Computed properties of Ca3PbTe2Br4 (Pm)

This crystal was built from Sr2TeI2 (R-3m; itself a constructed crystal) by replacing Sr by Pb, then replacing I by Br, then replacing 75% of the Pb by Ca in an ordered pattern.

Our DFT code relaxed the cell in r2SCAN+rVV10, with our DFT code's soft PAW datasets, plane waves to 500 eV, Gaussian smearing of 0.02 eV. That geometry also served for the hybrid HSE06 (VASP). A copy was also relaxed with rVV10 (our DFT code).

Computing times, on virtual CPUs of a shared AMD EPYC server
Method | k-points | One run
r2SCAN+rVV10 (our DFT code) | 5×3×3 | 83 s on 1 CPU
r2SCAN+rVV10 (VASP) | 5×3×3 | not given
rVV10 (our DFT code) | 5×3×3 | 46 s on 1 CPU
r2SCAN (VASP) | 5×3×3 | not given
TASK (VASP) | 5×3×3 | not given
HSE06 (VASP) | 3×2×1 | not given
One run is the wall time to compute the 10-atom cell from scratch, at fixed geometry with those k-points, plus any analysis of its bands, orbitals and charges, which differs between methods.

Spin-orbit coupling is left out of the properties listed below, though the crystal holds Pb and Te. The formation energy's elemental references include the Br2 molecule.

Monoclinic, Pm (No. 6), with a = 7.656 Å, b = 4.397 Å, c = 10.152 Å, β = 104.7°
Ca 1b (0.898, 1/2, 0.1934), 1a (0.400, 0, 0.2009), 1b (0.100, 1/2, 0.8027)
Pb 1a (0.609, 0, 0.8141)
Te 1a (0.004, 0, 0.0028), 1b (0.497, 1/2, 0.0042)
Br 1a (0.199, 0, 0.6530), 1b (0.734, 1/2, 0.6451), 1a (0.781, 0, 0.3393), 1b (0.280, 1/2, 0.3444)

Band gap (eV): r2SCAN+rVV10 gives 2.94, HSE06 gives 3.31, rVV10 gives 2.35
Formation energy (eV/atom): r2SCAN+rVV10 gives −1.926, rVV10 gives −1.760
Volume per atom (Å³): r2SCAN+rVV10 gives 33.06, rVV10 gives 33.45
Bulk modulus (GPa): rVV10 gives 23
Harmonic-mean electron mass (m_e): r2SCAN+rVV10 gives 0.461, rVV10 gives 0.441
Harmonic-mean hole mass (m_e): r2SCAN+rVV10 gives 0.78, rVV10 gives 0.70

In r2SCAN+rVV10 the gap is direct in this ordered cell; the valence edge is mainly Te p.

At 0 K, r2SCAN+rVV10 finds no imaginary vibration at the zone centre.